Relaxed structures from a DFT study of an O vacancy near the interface of amorphous Al2O3 on amorphous In3GaZn2O8

They can include metastable forms and reference structures, such as a clean host or a free molecule. Learned potentials proposed many of the starting structures, and made any amorphous part.

A periodic cell (Al52Ga10In30O157Zn20, charge +1, net moment 1 μB), relaxed in r2SCAN:
269
Lattice="11 0 0 0 11 0 0 0 26.1985" pbc="T T T"
O 10.533 4.792 0.042
O 0.33 10.076 0.202
In 8.594 3.682 0.287
O 7.504 9.406 0.295
Zn 3.636 0.403 0.746
O 5.589 7.032 0.708
Zn 6.93 0.214 0.752
In 3.284 3.929 1.009
In 3.495 7.603 1.048
O 1.336 7.755 1.105
In 9.399 9.125 1.062
O 5.584 3.607 1.213
Ga 6.309 5.436 1.405
Zn 0.357 2.595 1.472
O 8.122 5.258 1.514
In 0.053 6.153 1.474
O 9.479 2.496 1.748
O 3.332 9.723 1.721
Zn 1.39 9.805 1.907
O 3.446 1.989 1.986
O 1.326 4.199 2.117
O 5.938 0.116 2.448
O 9.583 7.472 2.361
O 0.961 0.881 2.499
O 8.919 10.551 2.566
In 5.562 2.139 2.725
O 3.854 7.272 3.041
O 6.302 5.826 3.274
Ga 10.43 0.178 3.395
Zn 8.462 5.759 3.355
Ga 2.439 1.543 3.505
Zn 9.046 2.706 3.573
O 0.627 6.533 3.634
In 4.263 9.435 3.611
O 0.336 9.511 3.621
Zn 4.534 5.265 3.849
O 7.322 1.986 3.948
Ga 10.313 7.846 4.09
O 4.841 3.384 4.154
In 0.866 4.491 4.242
In 7.307 10.728 4.197
O 9.666 4.425 4.288
Zn 2.379 7.089 4.295
O 3.379 0.241 4.399
O 6.106 8.998 4.372
O 10.15 1.408 4.686
O 1.794 2.635 4.836
O 2.888 5.285 4.824
O 8.647 7.225 4.864
In 6.556 7.069 5.004
O 2.944 8.674 5.258
Zn 1.256 9.6 5.408
In 6.284 2.87 5.637
O 8.753 10.124 5.699
O 7.1 4.993 5.893
O 10.922 8.13 5.889
O 6.249 0.54 5.954
Zn 4.258 0.602 6.089
Zn 1.053 1.7 6.41
In 9.297 4.427 6.394
O 0.727 4.866 6.374
O 5.036 6.762 6.356
In 2.848 4.07 6.507
In 9.293 0.938 6.582
O 4.397 2.509 6.612
O 7.998 2.711 6.827
In 9.003 8.315 6.876
O 0.817 10.773 6.878
Zn 0.507 6.614 7.041
O 10.471 2.587 7.225
In 3.882 8.243 7.155
Zn 5.864 5.313 7.38
O 9.523 6.191 7.598
O 4.293 10.293 7.609
O 7.144 8.576 7.811
O 2.058 2.596 7.851
O 1.822 7.835 7.878
In 6.487 10.684 7.907
O 4.1 4.697 8.189
Ga 0.898 9.514 8.232
O 8.418 0.471 8.445
In 4.003 2.466 8.711
O 10.177 8.986 8.729
O 5.926 1.596 8.925
In 7.712 2.692 8.927
O 6.811 4.74 9.008
In 0.345 2.969 9.133
Zn 8.644 5.522 9.245
O 4.386 8.001 9.244
O 9.401 3.758 9.755
Zn 2.265 7.523 9.839
In 6.561 8.063 9.783
O 1.842 9.628 9.82
In 4.022 10.073 9.863
O 10.905 1.107 10.024
O 3.344 1.025 10.084
In 4.783 5.172 10.137
O 6.182 10.104 10.08
In 9.176 0.057 10.329
Ga 10.148 7.992 10.327
O 1.804 3.716 10.407
O 8.494 7.14 10.351
Zn 1.542 0.391 10.646
O 0.527 6.869 10.622
O 4.62 3.209 10.733
Zn 5.872 1.568 10.934
O 7.895 1.648 10.946
O 3.182 6.319 11.08
O 5.998 6.508 11.152
O 9.84 9.456 11.508
Ga 2.979 2.731 11.577
In 9.098 3.001 11.947
In 1.408 5.291 11.852
O 3.732 9.538 12.002
Zn 7.817 6.438 12.139
O 2.021 1.294 12.288
In 4.479 7.489 12.308
O 10.786 3.992 12.422
O 7.865 4.581 12.607
O 5.26 1.206 12.711
O 6.227 8.566 12.727
O 2.893 4.073 12.843
Zn 5.483 10.328 12.87
O 9.96 1.339 13.215
Ga 9.905 8.941 13.305
O 8.685 7.553 13.495
Ga 0.771 1.424 13.581
In 2.437 9.475 13.639
O 0.611 8.376 13.714
O 0.89 5.66 14.012
O 3.372 7.544 14.006
Al 10.92 4.233 14.148
Ga 5.872 2.051 14.2
O 5.647 3.892 14.264
Al 7.476 4.243 14.296
O 7.697 2.426 14.395
Zn 3.809 4.481 14.382
In 7.124 8.507 14.605
O 1.282 10.955 14.566
O 0.881 2.871 14.699
O 6.355 10.473 14.69
O 9.384 9.916 14.814
Al 0.732 7.093 14.938
O 9.399 4.512 15.01
In 9.104 1.065 15.186
O 7.241 5.727 15.358
O 3.039 9.409 15.714
O 10.186 7.266 15.845
O 5.236 1.586 15.926
O 4.016 5.783 15.899
Al 8.941 5.988 15.945
Al 3.61 7.654 15.853
O 5.587 7.703 15.948
O 2.977 3.536 16.25
O 1.891 6.901 16.22
Al 6.126 0.079 16.306
Al 9.745 8.968 16.316
Al 1.788 10.541 16.266
Al 5.73 5.877 16.399
Al 1.187 2.651 16.456
O 10.346 2.074 16.646
O 8.058 8.467 16.629
Al 2.341 5.204 16.683
O 7.815 0.405 16.791
O 2.008 1.163 16.878
Al 4.51 2.888 16.936
O 0.253 9.746 16.938
O 0.617 4.318 17.007
O 5.701 4.202 17.221
Al 9.748 3.589 17.376
O 5.467 9.865 17.401
O 8.863 5.178 17.52
Al 6.506 8.295 17.494
O 8.008 2.902 17.804
O 3.818 7.775 17.857
O 6.591 6.434 17.964
Al 7.237 4.476 18.102
O 2.552 10.286 18.214
Al 7.897 1.252 18.34
Al 4.047 9.43 18.34
O 4.162 2.046 18.424
O 2.514 5.317 18.437
Al 2.5 1.161 18.71
Al 0.794 9.658 18.679
O 1.401 2.603 18.836
Al 2.659 6.986 18.928
Al 1.078 4.394 19.086
O 1.283 8.032 19.14
O 6.44 0.642 19.156
O 10.164 3.514 19.165
O 6.805 8.584 19.246
O 10.108 9.129 19.274
O 9.298 0.921 19.377
O 0.008 5.781 19.432
O 0.755 0.242 19.583
Al 10.858 1.888 19.567
Al 7.186 6.849 19.683
Al 5.026 1.585 19.93
O 7.466 4.77 19.856
Al 9.408 5.06 19.944
Al 10.629 7.471 19.896
O 8.894 6.83 20.045
O 4.5 9.406 20.131
Al 6.349 10.042 20.276
Al 9.438 10.389 20.273
O 3.323 0.921 20.393
O 3.371 6.834 20.532
O 5.876 6.444 20.831
O 5.823 2.893 20.918
O 1.787 4.365 20.917
O 7.928 10.25 21.084
O 0.402 1.949 21.311
Al 6.069 4.692 21.268
Al 4.781 7.82 21.258
O 5.532 0.407 21.378
Al 0.919 0.228 21.494
Al 3.771 10.534 21.484
O 9.84 4.593 21.612
Al 2.894 5.558 21.64
O 0.131 7.467 21.602
O 2.06 9.864 21.56
O 10.377 10.429 21.746
O 6.11 8.825 21.982
Al 1.345 3.147 22.116
Al 6.409 1.745 22.243
O 4.318 4.646 22.203
Al 1.67 8.194 22.378
Al 0.071 5.796 22.514
O 8.079 2.215 22.604
O 3.603 8.276 22.578
O 7.145 4.857 22.733
Al 7.497 9.601 22.665
Al 8.717 3.983 22.838
O 1.854 6.362 22.819
O 2.748 2.439 23.003
O 3.974 10.93 23.312
O 1.002 0.456 23.433
O 0.704 4.145 23.399
Al 10.364 9.982 23.425
Al 4.109 3.453 23.499
O 8.904 8.89 23.471
O 7.003 0.069 23.654
O 5.555 2.427 23.655
O 9.765 5.938 23.694
O 0.698 8.84 23.85
Al 2.641 0.888 23.888
Al 8.44 1.454 24.247
Al 6.558 5.674 24.23
O 5.024 6.424 24.168
Al 4.125 7.877 24.186
O 9.298 3.223 24.403
Al 9.194 7.374 24.409
Al 5.375 10.799 24.404
O 9.776 0.293 24.558
Al 10.938 3.76 24.895
O 7.527 7.041 24.892
O 5.316 9.077 24.905
Al 0.509 0.59 25.309
O 4.037 3.483 25.277
O 2.775 8.025 25.305
O 6.768 4.378 25.395
Al 5.797 2.78 25.526
O 2.341 0.556 25.553
Al 0.969 8.44 25.597
O 0.457 2.303 25.738
O 5.218 0.849 25.844
O 7.503 1.849 25.785
O 10.22 7.781 25.787
Al 6.503 8.128 25.846

A periodic cell (Al52Ga10In30O157Zn20, charge +2), relaxed in HSE06:
269
Lattice="11 0 0 0 11 0 0 0 26.1985" pbc="T T T"
O 0.661 4.964 0.074
O 0.434 10.191 0.139
In 8.429 3.442 0.221
O 7.477 9.388 0.27
In 2.191 3.155 0.455
O 5.593 7.005 0.591
Zn 6.821 0.172 0.749
Zn 3.617 0.277 0.73
In 3.52 7.574 0.94
Ga 6.324 5.301 1.095
O 8.22 5.272 1.087
O 1.347 7.92 1.107
O 5.851 3.365 1.175
In 9.291 9.106 1.201
In 0.081 6.34 1.456
O 9.1 2.315 1.738
O 3.371 9.595 1.725
Zn 10.932 2.029 1.769
O 3.373 1.878 1.875
Zn 1.343 9.791 1.976
O 5.865 0.089 2.442
O 9.473 7.369 2.403
O 1.284 3.331 2.472
O 3.432 6.289 2.474
In 5.376 2.107 2.745
O 8.895 10.484 2.664
O 0.879 0.579 2.766
Zn 8.403 5.632 2.988
O 6.355 5.726 3.016
Ga 2.291 1.692 3.446
Zn 4.394 5.043 3.528
O 0.581 6.341 3.533
Zn 8.878 2.653 3.595
In 4.361 9.73 3.554
O 0.246 9.247 3.651
Ga 10.296 10.861 3.84
O 7.16 1.911 3.954
Zn 2.439 6.916 4.044
O 9.493 4.431 4.067
O 4.765 3.364 4.229
Ga 10.271 7.616 4.156
O 6.132 8.917 4.164
In 7.296 10.691 4.197
O 3.545 0.466 4.313
In 0.743 4.311 4.323
O 10.056 1.469 4.654
In 6.525 6.955 4.772
O 2.734 5.215 4.909
O 3.096 8.53 4.903
O 1.822 2.534 5.029
O 8.615 7.124 5.001
Zn 1.359 9.288 5.33
O 9.021 10.151 5.497
In 6.353 2.84 5.651
O 6.95 4.954 5.763
O 10.952 7.967 5.898
O 6.42 0.452 6.016
Zn 4.343 0.548 6.081
In 9.048 4.843 6.156
In 3.099 3.866 6.344
O 0.184 4.756 6.297
O 5.148 6.828 6.282
In 9.214 1.014 6.55
Zn 1.262 1.476 6.6
O 4.575 2.4 6.679
O 8.167 2.882 6.798
O 1.291 10.52 6.769
In 9.038 8.353 6.892
Zn 0.478 6.464 7.082
In 3.92 8.202 7.071
Zn 5.881 5.381 7.367
O 4.351 10.214 7.524
O 10.694 1.886 7.576
O 9.433 6.33 7.654
O 2.167 2.743 7.847
O 1.891 7.707 7.803
O 7.234 8.668 7.855
In 6.481 10.698 8.013
O 4.188 4.685 8.149
Ga 1.01 9.409 8.18
O 8.405 0.473 8.43
O 10.262 9.035 8.698
In 4.049 2.492 8.767
In 7.786 2.744 8.901
O 5.993 1.658 8.964
O 6.862 4.779 8.969
In 0.406 2.939 9.178
O 4.43 7.966 9.168
Zn 8.693 5.543 9.282
O 9.469 3.782 9.725
Zn 2.306 7.478 9.796
In 6.595 8.062 9.774
O 1.876 9.584 9.798
In 4.021 10.012 9.841
O 3.363 0.953 9.972
In 4.812 5.201 10.106
O 6.137 10.077 10.104
In 9.277 0.118 10.267
Ga 10.172 8.041 10.31
O 10.95 1.24 10.39
O 1.819 3.778 10.429
O 8.524 7.178 10.379
O 0.543 6.895 10.588
Zn 1.621 0.393 10.673
O 4.606 3.242 10.757
O 7.971 1.686 10.919
Zn 5.947 1.636 10.964
O 3.217 6.333 11.074
O 6.011 6.529 11.142
O 9.851 9.496 11.488
Ga 2.973 2.857 11.633
In 9.182 3.005 11.931
In 1.399 5.362 11.861
O 3.721 9.546 12.011
Zn 7.844 6.451 12.158
O 2.124 1.368 12.315
In 4.484 7.505 12.311
O 10.825 4.035 12.435
O 7.931 4.584 12.627
O 5.338 1.234 12.719
O 6.204 8.57 12.762
O 2.889 4.19 12.879
Zn 5.483 10.348 12.86
O 10.013 1.438 13.304
Ga 9.908 8.993 13.294
O 8.682 7.617 13.507
Ga 0.835 1.491 13.584
O 0.611 8.431 13.742
In 2.453 9.483 13.661
O 0.86 5.723 14.009
O 3.393 7.572 14.021
Ga 5.899 2.077 14.222
Al 10.934 4.271 14.159
O 5.671 3.919 14.269
Al 7.507 4.257 14.308
Zn 3.849 4.53 14.404
O 7.707 2.455 14.461
O 1.341 0.007 14.555
In 7.124 8.551 14.611
O 0.909 2.929 14.736
O 6.356 10.502 14.7
O 9.4 9.975 14.808
Al 0.729 7.138 14.955
O 9.429 4.537 15.051
In 9.137 1.122 15.217
O 7.262 5.741 15.379
O 3.038 9.434 15.74
O 5.242 1.623 15.945
O 4.032 5.819 15.93
O 10.186 7.307 15.865
Al 3.619 7.683 15.86
Al 8.957 6.016 15.959
O 5.603 7.73 15.963
O 1.897 6.922 16.227
Al 6.142 0.118 16.305
O 2.985 3.576 16.292
Al 9.745 9.015 16.293
Al 1.792 10.587 16.256
Al 5.75 5.91 16.409
Al 1.189 2.697 16.488
O 8.061 8.53 16.63
O 10.36 2.124 16.702
Al 2.366 5.241 16.705
O 7.819 0.461 16.809
O 2.003 1.202 16.898
O 0.254 9.791 16.931
Al 4.523 2.924 16.956
O 0.622 4.36 17.074
O 5.711 4.239 17.248
Al 9.752 3.642 17.408
O 5.481 9.913 17.406
O 8.879 5.229 17.547
Al 6.514 8.34 17.488
O 8.021 2.955 17.839
O 3.821 7.824 17.857
O 6.609 6.469 17.975
Al 7.252 4.529 18.11
O 2.549 10.331 18.236
Al 4.048 9.481 18.316
Al 7.891 1.302 18.35
O 4.163 2.083 18.446
O 2.504 5.37 18.46
Al 2.502 1.204 18.712
Al 0.793 9.703 18.663
O 1.4 2.645 18.865
Al 2.655 7.042 18.912
Al 1.056 4.444 19.069
O 1.272 8.073 19.138
O 6.441 0.685 19.19
O 10.159 3.577 19.226
O 6.79 8.621 19.247
O 10.111 9.182 19.278
O 9.286 0.98 19.396
O 10.996 5.824 19.511
O 0.735 0.288 19.577
Al 10.85 1.939 19.556
Al 7.184 6.898 19.678
Al 5.016 1.605 19.941
O 7.473 4.806 19.877
Al 10.618 7.53 19.888
Al 9.389 5.121 20
O 8.884 6.89 20.065
O 4.503 9.464 20.119
Al 6.346 10.087 20.269
Al 9.443 10.443 20.265
O 3.319 0.947 20.409
O 3.404 6.877 20.501
O 5.883 6.474 20.832
O 5.826 2.935 20.924
O 1.759 4.437 20.919
O 7.934 10.274 21.075
Al 6.069 4.733 21.248
Al 4.789 7.864 21.215
O 0.381 1.999 21.32
Al 0.905 0.287 21.445
O 5.526 0.454 21.424
Al 3.749 10.537 21.487
Al 2.927 5.596 21.593
O 0.127 7.54 21.596
O 2.02 9.93 21.567
O 9.749 4.752 21.747
O 10.367 10.506 21.747
O 6.12 8.837 21.948
Al 1.329 3.204 22.101
O 4.307 4.659 22.208
Al 6.326 1.84 22.263
Al 0.177 5.885 22.42
Al 1.667 8.264 22.362
O 3.609 8.404 22.515
Al 7.523 9.552 22.614
O 7.127 4.842 22.731
O 8.038 2.204 22.762
O 1.925 6.455 22.752
Al 8.653 3.919 22.871
O 2.714 2.477 22.97
O 3.916 10.95 23.326
O 0.741 4.235 23.356
Al 10.425 10.063 23.421
O 0.967 0.475 23.497
Al 4.034 3.509 23.537
O 8.954 8.934 23.451
O 5.452 2.442 23.697
O 6.977 10.957 23.663
Al 2.611 0.952 23.863
O 0.686 8.864 23.853
O 10.269 6.181 23.962
O 5.016 6.516 24.045
Al 4.092 7.939 24.118
Al 8.239 1.146 24.221
Al 6.505 5.71 24.163
Al 5.326 10.782 24.374
O 9.297 3.792 24.535
Al 9.264 7.5 24.456
O 9.742 0.326 24.556
Al 10.836 4.646 24.762
O 7.574 7.047 24.776
O 5.298 9.082 24.874
Al 0.461 0.704 25.328
O 3.835 3.495 25.331
O 2.765 8.085 25.262
O 6.483 4.452 25.375
O 2.354 0.925 25.573
O 7.418 1.782 25.646
Al 5.619 2.773 25.599
Al 0.979 8.572 25.611
O 5.169 0.793 25.827
Al 6.503 8.111 25.762
O 10.18 7.912 25.912
O 0.303 2.314 26.033

A periodic cell (Al52Ga10In30O157Zn20, charge +2), relaxed in HSE06:
269
Lattice="11 0 0 0 11 0 0 0 26.1985" pbc="T T T"
O 0.736 10.214 0.076
In 8.648 3.44 0.169
In 2.214 3.167 0.317
O 7.335 9.33 0.347
O 5.457 6.96 0.607
Zn 3.546 0.289 0.733
Zn 6.808 0.145 0.786
O 9.454 5.188 0.903
In 3.385 7.539 0.938
Ga 6.018 5.211 1.084
O 1.234 7.723 1.07
O 5.666 3.326 1.165
In 9.113 8.929 1.296
In 0.36 5.829 1.506
O 3.281 9.577 1.724
Zn 10.928 2.195 1.808
O 9.035 2.277 1.768
O 3.234 1.901 1.937
Zn 1.246 9.736 1.94
O 1.061 3.81 2.284
O 5.775 0.055 2.443
O 3.494 6.354 2.582
O 9.338 7.379 2.557
O 8.821 10.467 2.648
O 0.811 0.652 2.743
Zn 8.639 5.532 2.662
In 5.321 2.061 2.752
O 6.695 5.604 2.751
Ga 2.307 1.48 3.531
Zn 4.031 4.877 3.545
In 4.352 9.61 3.521
Zn 8.793 2.64 3.614
O 0.56 6.354 3.597
O 0.23 9.285 3.635
Ga 10.248 10.885 3.773
O 7.087 1.855 3.961
O 6.149 8.8 4.048
O 9.466 4.398 4.068
Zn 2.363 6.93 4.126
O 4.726 3.344 4.212
Ga 10.225 7.601 4.173
In 7.258 10.62 4.211
O 3.533 0.336 4.347
In 0.65 4.283 4.36
In 6.577 6.805 4.6
O 9.998 1.453 4.654
O 3.075 8.521 4.936
O 1.774 2.501 4.959
O 2.635 5.185 4.959
O 8.596 7.067 5.138
Zn 1.326 9.304 5.319
O 8.964 10.126 5.513
In 6.312 2.787 5.665
O 6.895 4.885 5.682
O 10.937 7.982 5.898
O 6.369 0.385 6.02
Zn 4.316 0.471 6.12
In 8.992 4.891 6.126
O 5.178 6.811 6.159
O 0.136 4.731 6.334
In 3.046 3.854 6.391
In 9.18 0.992 6.549
Zn 1.213 1.468 6.595
O 4.512 2.35 6.651
O 8.123 2.864 6.794
O 1.288 10.521 6.773
In 8.998 8.335 6.904
Zn 0.436 6.46 7.087
In 3.947 8.133 7.051
Zn 5.87 5.395 7.303
O 10.652 1.9 7.564
O 4.339 10.148 7.551
O 9.426 6.318 7.688
O 1.888 7.678 7.795
O 2.134 2.707 7.853
O 7.219 8.656 7.902
In 6.472 10.668 8.034
O 4.174 4.671 8.101
Ga 1.004 9.382 8.165
O 8.389 0.463 8.44
O 10.257 9.018 8.696
In 4.035 2.46 8.758
O 5.982 1.647 8.947
In 7.771 2.74 8.895
O 6.832 4.793 8.922
O 4.451 7.886 9.145
In 0.366 2.936 9.179
Zn 8.668 5.534 9.293
O 9.436 3.773 9.749
Zn 2.271 7.447 9.786
In 6.589 8.045 9.809
O 1.865 9.554 9.79
In 4.001 9.959 9.823
O 3.368 0.913 9.951
In 4.792 5.213 10.06
O 6.106 10.062 10.127
In 9.266 0.118 10.276
Ga 10.155 8.034 10.308
O 10.95 1.222 10.371
O 1.783 3.784 10.421
O 8.512 7.165 10.401
O 0.518 6.883 10.599
Zn 1.626 0.384 10.655
O 4.578 3.246 10.721
Zn 5.923 1.617 10.946
O 7.952 1.683 10.923
O 3.198 6.322 11.062
O 6 6.492 11.157
O 9.836 9.49 11.487
Ga 2.954 2.875 11.619
In 1.373 5.359 11.872
In 9.16 2.999 11.954
O 3.717 9.522 11.993
Zn 7.837 6.447 12.18
O 2.119 1.377 12.293
In 4.477 7.477 12.309
O 10.807 4.027 12.467
O 5.329 1.225 12.706
O 7.941 4.59 12.666
O 6.2 8.555 12.754
Zn 5.481 10.336 12.828
O 2.881 4.197 12.873
O 10.015 1.428 13.297
Ga 9.906 8.993 13.294
O 8.682 7.617 13.518
Ga 0.839 1.494 13.574
In 2.449 9.474 13.639
O 0.607 8.419 13.73
O 0.855 5.713 14.03
O 3.385 7.566 14.011
Ga 5.906 2.057 14.209
Al 10.933 4.26 14.193
O 5.668 3.901 14.273
Al 7.492 4.246 14.332
Zn 3.848 4.512 14.4
O 7.714 2.446 14.451
O 1.336 10.997 14.527
In 7.125 8.565 14.604
O 0.912 2.912 14.747
O 6.362 10.516 14.683
O 9.403 9.976 14.808
Al 0.727 7.141 14.956
O 9.444 4.512 15.131
In 9.155 1.123 15.218
O 7.269 5.73 15.397
O 3.05 9.444 15.715
Al 3.625 7.694 15.846
O 5.254 1.627 15.938
O 4.037 5.829 15.909
O 10.19 7.312 15.874
O 5.612 7.738 15.948
Al 8.956 6.029 15.986
O 1.905 6.943 16.22
Al 1.8 10.589 16.227
Al 6.156 0.126 16.294
O 2.996 3.585 16.274
Al 9.749 9.022 16.296
Al 5.747 5.92 16.41
Al 1.203 2.695 16.511
O 8.066 8.531 16.628
O 10.371 2.118 16.713
Al 2.368 5.252 16.673
O 7.832 0.467 16.803
O 2.04 1.196 16.863
Al 4.534 2.934 16.94
O 0.266 9.802 16.918
O 0.628 4.382 17.044
O 5.713 4.251 17.246
Al 9.76 3.666 17.366
O 5.493 9.926 17.395
Al 6.514 8.349 17.481
O 8.889 5.257 17.586
O 8.028 2.975 17.817
O 3.834 7.847 17.829
O 6.6 6.482 17.974
Al 7.251 4.541 18.115
O 2.561 10.343 18.232
Al 7.905 1.322 18.338
Al 4.06 9.498 18.306
O 4.176 2.099 18.433
O 2.517 5.389 18.42
Al 2.522 1.209 18.688
Al 0.804 9.723 18.652
O 1.401 2.644 18.778
Al 2.663 7.059 18.872
Al 1.083 4.454 19.044
O 1.281 8.09 19.12
O 6.451 0.713 19.18
O 10.181 3.596 19.198
O 6.785 8.637 19.241
O 10.122 9.21 19.265
O 9.296 1.002 19.39
Al 10.865 1.95 19.523
O 0.043 5.836 19.542
O 0.746 0.298 19.575
Al 7.194 6.916 19.67
Al 5.031 1.643 19.933
O 7.473 4.827 19.879
Al 9.402 5.145 19.947
Al 10.63 7.554 19.869
O 8.902 6.913 19.996
O 4.507 9.498 20.109
Al 6.354 10.113 20.255
Al 9.463 10.468 20.266
O 3.329 0.988 20.401
O 3.45 6.891 20.439
O 1.88 4.384 20.812
O 5.848 2.964 20.927
O 5.93 6.512 20.868
O 7.942 10.298 21.061
Al 4.797 7.889 21.195
O 0.419 2.022 21.283
Al 6.092 4.766 21.274
O 5.539 0.487 21.416
Al 0.919 0.306 21.46
Al 2.949 5.605 21.517
Al 3.768 10.585 21.47
O 0.096 7.604 21.584
O 2.053 9.95 21.564
O 9.707 4.823 21.709
O 10.377 10.535 21.759
O 6.102 8.887 21.934
Al 1.388 3.231 22.035
O 4.348 4.721 22.185
Al 6.36 1.86 22.251
Al 1.673 8.281 22.342
Al 0.136 5.939 22.386
O 3.619 8.348 22.521
O 1.909 6.458 22.644
Al 7.518 9.57 22.593
O 8.076 2.183 22.748
Al 8.699 3.904 22.835
O 7.141 4.814 22.795
O 2.77 2.555 22.957
O 0.71 4.281 23.209
O 3.933 10.982 23.319
O 8.931 8.906 23.392
Al 10.4 10.013 23.416
O 1.018 0.531 23.491
Al 4.105 3.573 23.52
O 5.528 2.498 23.694
O 6.983 10.947 23.686
Al 2.651 1.031 23.835
O 0.703 8.869 23.823
O 10.309 6.24 23.989
O 5.072 6.461 24.141
Al 4.075 7.856 24.121
Al 8.26 1.134 24.225
Al 6.59 5.694 24.24
Al 5.324 10.743 24.378
O 9.402 3.782 24.454
Al 9.255 7.535 24.479
O 9.764 0.288 24.559
Al 10.935 4.687 24.705
O 7.583 7.061 24.854
O 5.248 9.046 24.858
O 2.732 8.021 25.238
Al 0.491 0.714 25.313
O 3.977 3.561 25.302
O 2.417 1.139 25.548
O 7.439 1.823 25.642
Al 5.664 2.704 25.596
O 6.72 4.533 25.594
Al 0.941 8.536 25.599
O 5.171 0.77 25.836
Al 6.404 8.064 25.78
O 10.102 8.19 25.845
O 1.154 4.934 25.943
O 0.224 2.289 26.062
